Relaxed structures: amorphous B75N15Si10 at 2.677 g/cm³

A learned potential made each cell by melting and quenching, and DFT then relaxed it at 0 K.

A cell of the glass, at a fixed density (B75N15Si10), relaxed in r2SCAN+rVV10:
100
Lattice="9.3119 0 0 0 9.3119 0 0 0 9.3119" pbc="T T T"
B 5.795 2.133 0.083
B 6.276 3.838 0.085
Si 7.455 0.954 0.155
B 3.923 8.728 0.222
B 0.563 9.077 0.355
N 3.582 3.7 0.468
B 8.25 6.2 0.538
B 0.484 3.729 0.789
B 8.075 4.202 0.834
B 0.611 6.541 0.885
B 4.823 3.189 1.014
B 3.1 4.973 1.005
B 3.356 0.842 1.106
B 6.844 7.071 1.147
B 6.863 5.233 1.206
B 1.441 5.067 1.448
B 5.045 1.557 1.65
B 4.454 9.045 1.742
B 0.732 0.541 1.811
B 8.749 2.986 1.946
B 8.334 1.33 1.987
B 5.522 4.481 2.049
B 6.099 8.436 2.017
B 2.112 1.514 2.064
B 4.212 5.666 2.127
B 6.66 0.77 2.151
B 1.196 3.247 2.308
Si 8.504 7.536 2.375
B 1.013 6.388 2.546
B 7.602 4.233 2.587
B 4.751 3.055 2.764
B 2.596 5.372 2.833
B 8.977 0.078 3.012
B 2.724 2.627 3.086
B 4.898 8.251 3.208
B 3.282 8.713 3.191
B 5.765 1.704 3.288
B 7.771 2.615 3.324
B 4.506 6.662 3.415
B 1.465 9.198 3.38
Si 8.71 5.595 3.519
B 1.983 7.494 3.538
B 6.274 3.512 3.554
B 2.768 1.029 3.726
B 6.214 9.237 3.699
B 1.793 3.902 3.776
B 3.474 3.928 3.812
B 4.551 0.439 4.205
B 9.132 0.212 4.717
B 5.983 4.5 4.92
B 5.009 6.004 4.852
B 1.131 8.345 4.887
Si 8.875 2.799 5.039
B 7.346 9.275 4.961
B 1.375 6.692 5.144
B 8.095 6.725 5.142
N 1.194 3.665 5.192
B 4.294 4.421 5.222
N 0.097 5.858 5.157
Si 2.758 1.153 5.634
B 6.634 6.048 5.585
B 8.789 8.136 5.598
N 4.463 0.496 5.764
N 0.084 1.318 5.773
B 2.247 3.044 6.046
N 7.058 0.837 6.073
B 0.217 4.685 6.092
B 3.858 5.849 6.14
N 1.991 8.901 6.069
N 8.278 3.884 6.22
B 5.438 3.53 6.261
N 2.413 6.472 6.286
B 5.25 6.903 6.343
B 6.926 4.493 6.428
Si 5.604 1.634 6.525
B 8.26 1.238 6.748
B 2.867 7.869 6.682
B 4.736 8.52 6.66
B 4.105 4.351 6.974
N 9.167 8.282 7.055
B 1.011 9.065 7.181
N 2.702 3.766 7.256
B 6.411 5.975 7.388
Si 1.577 5.237 7.495
B 4.704 5.849 7.705
B 5.752 4.419 7.837
B 3.651 8.662 7.97
N 8.362 1.594 8.116
N 5.369 1.378 8.208
B 5.257 9.147 8.291
N 1.28 0.451 8.464
B 0.402 1.732 8.55
Si 8.6 7.966 8.624
B 2.822 0.666 8.697
Si 2.744 2.711 8.715
B 7.09 6.841 8.672
N 1.047 2.857 9.047
B 6.611 8.399 9.023
B 1.904 5.927 9.282
Si 3.763 6.686 9.289

A cell of the glass, at a fixed density (B75N15Si10), relaxed in r2SCAN+rVV10:
100
Lattice="9.3119 0 0 0 9.3119 0 0 0 9.3119" pbc="T T T"
B 7.18 4.529 0.005
Si 7.746 6.425 0.364
B 0.458 2.012 0.485
B 5.048 2.904 0.511
B 4.579 6.471 0.463
B 3.357 1.002 0.63
B 0.645 3.713 0.623
Si 1.606 7.61 0.739
B 1.712 0.833 0.76
B 6.047 1.506 0.826
N 5.944 4.067 0.838
B 4.864 0.074 0.854
B 3.407 2.707 1.007
B 8.343 1.195 1.078
B 2.414 4.114 1.336
B 6.103 6.819 1.337
B 5.298 5.267 1.443
B 8.577 4.745 1.525
B 3.61 5.332 1.521
B 7.148 3.553 1.608
B 3.292 7.04 1.58
B 4.864 7.938 1.647
B 2.043 5.783 1.706
B 4.6 1.567 1.77
N 7.187 1.987 1.765
B 0.197 6.286 1.776
B 0.576 1.231 2.087
B 1.393 9.082 2.058
B 0.913 4.541 2.252
Si 8.555 8.836 2.399
N 7.462 4.636 2.689
B 6.373 5.91 2.71
N 8.917 7.176 2.852
B 4.628 5.108 3.044
B 3.983 7.601 3.087
N 5.098 1.391 3.289
B 6.841 1.457 3.255
N 7.381 0.098 3.515
N 5.046 3.799 3.531
B 0.935 1.942 3.647
B 4.256 2.641 3.667
Si 2.272 8.631 3.74
B 1.116 3.726 3.814
N 4.243 6.3 3.96
Si 6.635 4.038 4.089
B 2.647 2.666 4.218
Si 4.703 9.154 4.156
B 5.757 6.44 4.313
N 7.413 2.506 4.478
Si 0.068 6.862 4.495
B 9.039 2.695 4.613
N 1.708 7.234 4.576
B 2.017 1.07 4.702
B 7.157 8.722 4.87
N 5.838 7.91 4.96
B 2.246 4.269 5.223
Si 2.936 6.193 5.214
N 6.264 5.239 5.336
B 0.414 1.198 5.353
N 8.384 7.963 5.42
B 0.497 4.101 5.468
N 4.363 0.78 5.828
B 3.074 1.644 5.885
B 7.083 1.888 5.905
B 3.691 3.411 5.922
B 9.016 5.563 5.99
B 8.752 0.013 6.112
N 7.097 0.421 6.085
B 4.957 2.21 6.064
B 0.076 2.589 6.312
B 7.297 5.494 6.448
B 8.154 6.953 6.531
B 5.423 7.812 6.472
Si 5.225 4.534 6.715
B 3.712 7.308 6.814
B 1.492 3.626 6.949
B 1.554 1.754 6.971
B 4.406 9.099 6.988
B 8.967 4.13 7.105
B 6.274 2.741 7.169
B 6.334 9.023 7.232
B 2.937 2.683 7.314
B 8.004 2.585 7.396
B 6.675 7.026 7.443
B 0.346 6.402 7.501
B 7.237 4.18 7.685
Si 1.825 7.925 7.745
B 5.079 6.343 7.836
B 9.053 9.191 7.815
B 1.892 5.74 8.18
B 3.457 6.367 8.247
B 8.287 7.565 8.197
B 1.037 0.933 8.381
B 0.798 4.548 8.354
B 4.407 0.52 8.512
B 5.555 1.938 8.471
B 8.64 1.421 8.588
B 3.824 2.257 8.674
B 6.086 0.347 8.916
B 7.809 9.264 9.083

A cell of the glass, at a fixed density (B75N15Si10), relaxed in r2SCAN+rVV10:
100
Lattice="9.3119 0 0 0 9.3119 0 0 0 9.3119" pbc="T T T"
B 1.847 4.524 0.065
Si 0.898 8.115 0.172
B 3.688 9.175 0.341
Si 2.177 1.134 0.454
B 7.623 4.53 0.607
B 3.993 6.432 0.733
Si 8.265 2.737 0.847
B 8.75 5.867 0.773
B 0.745 3.456 1.054
B 2.973 5.141 1.121
B 6.083 5.084 1.069
B 6.275 6.807 1.315
B 4.81 2.767 1.394
B 6.482 8.516 1.429
B 1.211 5.113 1.533
B 0.441 6.73 1.605
B 3.579 7.98 1.591
B 4.876 9.202 1.573
B 0.649 0.503 1.819
B 1.484 2.185 1.951
B 3.274 2.202 2.027
B 7.504 5.676 1.953
B 3.676 3.885 2.059
N 7.436 2.01 2.179
B 5.364 4.126 2.216
Si 7.966 0.375 2.26
B 5.177 7.652 2.325
B 4.698 1.315 2.384
B 6.128 2.486 2.696
B 2.537 4.955 2.811
B 2.59 7.986 2.945
Si 0.715 3.782 3.018
B 1.021 7.253 3.014
B 1.229 8.999 3.182
B 2.599 3.128 3.267
N 7.425 5.225 3.344
B 6.195 4.404 3.647
B 3.557 1.494 3.738
B 2.362 6.397 3.753
B 5.339 1.436 3.934
B 5.011 7.318 3.986
B 2.686 0.032 4.102
N 7.769 9.189 4.138
B 8.269 5.669 4.438
Si 9.104 8.03 4.376
B 5.194 5.744 4.463
B 0.796 6.248 4.481
B 3.38 7.672 4.494
Si 5.952 8.929 4.591
B 6.174 2.762 4.705
B 0.2 4.538 4.742
B 3.059 3.053 4.871
B 1.214 0.253 4.987
B 4.54 2.393 5.111
B 5.1 4.098 5.164
N 0.506 1.522 5.413
Si 8.203 1.018 5.521
B 2.155 6.772 5.542
B 6 6.975 5.574
N 7.236 2.394 5.655
B 2.553 8.634 5.742
B 0.718 3.016 5.835
B 7.454 6.305 5.781
B 8.331 4.919 5.971
N 2.218 3.36 6.1
B 4.964 5.53 6.092
B 0.925 7.986 6.086
B 4.181 1.665 6.544
B 6.367 8.498 6.536
B 7.637 3.465 6.62
Si 2.425 5.196 6.715
B 3.468 0.195 6.862
N 7.848 9.159 6.941
B 4.941 4.058 7.122
B 5.22 0.302 7.166
N 9.151 3.231 7.165
B 8.402 6.167 7.163
B 2.704 2.395 7.285
N 4.096 5.428 7.291
B 9.04 8.021 7.33
N 4.122 2.833 7.625
B 0.059 4.716 7.62
N 6.297 3.764 7.777
B 5.587 7.779 7.924
B 7.505 0.797 8.084
B 0.288 2.2 8.137
N 1.461 4.967 8.077
B 4.002 8.472 8.103
N 1.686 1.878 8.251
B 4.182 6.662 8.283
N 6.023 0.961 8.35
B 8.197 5.433 8.636
B 6.568 4.941 8.693
B 8.293 7.169 8.672
N 8.422 1.574 8.784
Si 5.399 2.568 8.812
B 5.634 6.306 9.1
B 2.954 7.652 9.226
B 6.762 7.704 9.214
B 5.544 9.097 9.24

A cell of the glass, at a fixed density (B75N15Si10), relaxed in r2SCAN+rVV10:
100
Lattice="9.3119 0 0 0 9.3119 0 0 0 9.3119" pbc="T T T"
B 7.064 8.539 0.037
B 7.156 2.296 0.145
B 9.007 1.504 0.25
B 5.211 6.096 0.191
B 8.816 9.008 0.193
B 6.053 0.733 0.418
B 2.326 7.757 0.454
B 3.21 0.136 0.819
Si 5.158 4.148 0.75
B 3.415 6.369 0.948
B 7.667 0.651 1.037
B 3.455 1.944 1.016
N 6.762 3.435 1.028
B 6.557 7.161 1.042
B 0.668 8.021 0.98
B 8.048 5.937 1.176
B 0.045 4.709 1.35
Si 1.413 1.667 1.413
B 4.708 0.78 1.522
B 4.898 7.189 1.531
B 7.777 4.168 1.807
B 0.139 6.733 1.943
B 1.995 8.871 1.867
B 2.944 5.121 2.04
B 3.856 8.533 2.221
N 4.132 4.143 2.33
B 1.279 5.144 2.498
B 7.69 6.996 2.457
B 3.666 2.725 2.553
B 3.697 6.708 2.656
Si 7.821 8.98 2.743
N 0.654 2.398 2.837
B 0.089 3.776 2.78
B 0.861 8.234 2.914
N 4.684 0.228 2.985
B 5.442 6.517 3.1
N 7.912 4.083 3.376
B 4.598 5.168 3.425
B 1.061 6.61 3.396
B 2.516 7.816 3.375
N 9.28 9.148 3.85
N 3.474 2.231 3.877
Si 7.806 5.814 4.02
B 4.127 1.01 4.127
Si 6.076 9.126 4.066
B 1.106 4.875 4.204
Si 0.413 1.587 4.296
B 7.386 3.013 4.349
N 5.997 2.72 4.588
N 0.261 6.042 4.621
B 5.696 7.326 4.611
B 2.892 8.296 4.949
N 2.111 4.195 4.955
N 4.471 5.053 5.02
N 8.399 2.33 5.098
B 2.674 2.782 5.091
B 5.767 1.298 5.25
B 2.965 5.296 5.236
B 9.125 8.606 5.285
N 1.696 1.653 5.391
B 6.916 6.53 5.593
B 4.034 0.107 5.739
Si 5.192 3.637 5.755
B 5.203 6.226 5.76
B 0.272 7.001 5.796
B 4.313 7.702 5.799
B 2.276 0.408 5.881
B 2.628 6.814 5.904
B 1.467 8.218 5.932
B 8.026 7.65 6.249
N 3.719 2.974 6.403
B 8.005 0.065 6.538
B 8.087 1.798 6.466
B 6.473 1.143 6.76
N 6.324 3.906 7.036
Si 6.846 5.502 7.208
B 3.352 0.531 7.297
B 0.523 5.497 7.29
B 4.566 8.581 7.38
B 1.786 9.149 7.433
B 2.433 6.064 7.473
B 4.01 1.982 7.579
B 6.96 2.654 7.554
B 9.199 7.028 7.552
B 3.142 3.514 7.661
Si 4.342 6.572 7.652
Si 0.165 0.769 7.791
B 1.792 4.468 7.891
B 8.078 8.397 7.91
B 0.079 4.042 7.979
B 8.595 2.592 8.138
B 6.007 9.207 8.063
B 1.601 7.522 8.159
B 5.724 1.655 8.294
B 8.613 5.619 8.487
B 3.07 8.707 8.484
B 4.053 2.846 8.995
B 2.166 5.96 9.147
B 7.068 6.193 9.05
B 0.816 4.914 9.255

A cell of the glass, at a fixed density (B75N15Si10), relaxed in r2SCAN+rVV10:
100
Lattice="9.3119 0 0 0 9.3119 0 0 0 9.3119" pbc="T T T"
B 3.8 3.74 0.029
B 8.959 1.976 0.062
B 1.955 5.904 0.118
Si 0.63 8.13 0.155
B 2.538 2.452 0.262
Si 5.757 6.508 0.294
B 5.417 3.157 0.532
B 7.047 8.171 0.546
B 5.255 1.26 0.585
B 2.978 8.966 0.701
B 3.478 1.173 0.989
B 0.184 4.495 0.977
N 1.556 4.895 0.998
N 8.451 7.645 1.04
B 2.569 3.856 1.295
B 8.341 6.145 1.326
B 6.515 0.45 1.437
B 4.207 4.4 1.519
N 1.886 8.288 1.548
B 8.653 2.264 1.661
B 5.938 2.028 1.885
B 2.433 2.138 2.007
N 8.885 3.631 1.961
B 0.89 9.28 2.317
Si 5.002 5.983 2.446
B 7.473 1.492 2.531
B 5.117 3.284 2.536
B 8.741 8.378 2.479
N 1.266 1.344 2.627
B 4.06 1.796 2.593
N 8.145 5.947 2.724
B 2.493 7.311 2.667
B 3.369 3.511 2.781
N 3.927 7.344 2.948
B 7.116 9.064 2.864
Si 8.578 4.431 3.42
N 1.583 6.683 3.563
B 8.045 7.17 3.594
B 6.555 2.518 3.696
B 5.807 4.381 3.66
B 0.412 7.567 3.755
B 4.3 0.808 3.889
N 3.156 4.342 4.068
B 4.251 8.302 4.051
B 5.756 9.207 4.057
B 7.241 0.901 4.161
N 7.15 3.821 4.26
Si 1.465 1.422 4.362
N 0.654 4.425 4.39
B 1.831 5.372 4.388
B 4.524 4.666 4.607
B 2.973 0.279 4.841
B 5.607 1.502 4.775
B 6.967 6.96 5.016
B 2.915 3.175 5.1
B 8.746 7.865 5.15
B 1.139 3.276 5.173
B 5.694 7.98 5.172
B 8.258 0.299 5.409
B 3.93 1.794 5.49
B 6.389 0.227 5.8
B 7.382 4.073 5.808
B 0.122 1.829 5.855
N 2.085 5.512 6.04
B 6.634 5.64 5.973
B 4.583 7.068 6.032
B 4.853 5.301 6.121
Si 2.807 8.152 6.123
B 2.141 4.013 6.429
N 8.979 7.135 6.433
B 5.691 1.698 6.467
B 2.866 0.762 6.631
B 8.503 3.184 6.675
B 3.404 6.082 6.692
Si 1.205 6.777 6.896
B 5.373 8.179 6.928
B 8.774 0.751 6.989
B 6.683 2.901 6.982
B 1.285 1.266 7.147
B 0.987 3.081 7.145
B 6.127 4.505 7.071
Si 7.556 6.836 7.303
B 4.221 1.483 7.376
Si 3.869 4.002 7.389
B 5.597 0.366 7.566
B 3.933 9.069 7.636
B 7.814 2.525 8.163
B 6.446 8.096 8.29
B 9.195 3.495 8.378
B 0.371 0.583 8.536
B 8.007 0.924 8.48
B 1.201 2.228 8.63
B 6.489 3.7 8.614
B 6.933 5.343 8.557
N 0.954 6.626 8.618
Si 3.634 6.582 8.723
N 3.402 8.339 8.828
B 6.583 0.304 9.046
B 4.121 2.11 8.966
B 8.461 5.046 9.072

A cell of the glass, at a fixed density (B75N15Si10), relaxed in r2SCAN+rVV10:
100
Lattice="9.3119 0 0 0 9.3119 0 0 0 9.3119" pbc="T T T"
B 6.719 6.34 0.093
B 0.314 6.097 0.302
B 8.291 8.695 0.311
Si 2.561 1.993 0.447
N 5.828 1.833 0.561
N 8.195 0.855 0.673
Si 6.899 4.461 0.736
B 8.94 4.515 0.694
N 3.634 3.139 1.086
B 8.176 5.984 1.203
B 3.534 6.15 1.17
B 1.533 6.589 1.34
B 7.383 7.493 1.272
B 9.216 7.559 1.257
B 2.764 7.733 1.337
N 1.588 1.083 1.483
B 6.877 1.099 1.516
B 3.001 4.41 1.463
B 4.907 2.574 1.63
Si 0.002 1.629 1.906
B 9.288 3.61 2.024
B 2.124 9.199 2.18
B 5.785 3.853 2.271
B 1.175 7.816 2.337
B 3.915 7.131 2.54
B 3.936 5.376 2.717
B 6.389 0.053 2.857
B 7.762 6.344 2.855
B 6.842 7.757 2.864
Si 4.665 1.121 3.145
B 6.957 4.8 3.081
B 2.388 4.758 3.202
B 7.516 1.39 3.284
B 1.3 6.257 3.289
N 3.041 0.204 3.357
B 0.725 4.48 3.417
B 5.21 7.884 3.36
B 5.326 4.737 3.602
B 8.444 4.097 3.67
B 6.242 6.282 3.826
B 9.108 1.128 3.878
B 9.054 5.889 3.894
B 2.94 6.384 3.852
B 3.56 8.126 3.934
B 7.715 9.104 4.002
Si 1.857 1.346 4.192
B 2.033 3.424 4.263
B 8.02 2.536 4.432
B 0.313 3.091 4.652
N 4.791 1.72 4.755
B 0.461 7.222 4.813
Si 4.611 3.399 4.912
N 6.742 6.419 5.236
B 8.291 6.467 5.416
B 4.36 8.295 5.379
B 8.525 8.362 5.352
B 3.025 7.059 5.452
B 6.92 7.906 5.595
B 4.353 0.723 5.84
B 1.75 2.753 5.851
N 1.551 7.322 5.937
B 3.094 3.87 5.998
B 7.736 2.573 6.098
B 2.506 1.122 6.226
B 0.081 2.698 6.387
B 5.655 8.672 6.389
B 3.338 5.35 6.741
Si 6.362 5.44 6.709
N 8.905 9.122 6.736
B 8.69 5.624 6.83
B 4.241 7.285 6.808
Si 1.391 8.952 6.808
B 8.591 1.302 7.07
B 8.576 3.961 7.108
B 1.211 6.346 7.067
B 6.837 3.545 7.24
N 4.735 5.85 7.245
B 5.482 0.865 7.252
B 2.681 2.649 7.254
B 6.879 1.774 7.351
B 3.835 1.451 7.512
N 2.2 5.585 7.711
B 7.547 6.558 7.891
B 8.384 8.162 7.893
B 0.244 2.627 8.065
B 9.183 6.603 8.061
B 5.483 8.695 8.176
N 4.109 7.904 8.25
N 1.677 2.891 8.509
N 1.624 8.609 8.453
B 8.174 1.746 8.74
B 6.659 2.68 8.826
B 8.205 3.51 8.805
B 6.871 7.969 8.76
B 5.025 0.925 8.908
B 0.45 7.943 8.929
N 3.531 0.788 8.994
Si 4.75 6.431 9.001
B 2.983 8.644 9.052
Si 1.733 4.719 9.214
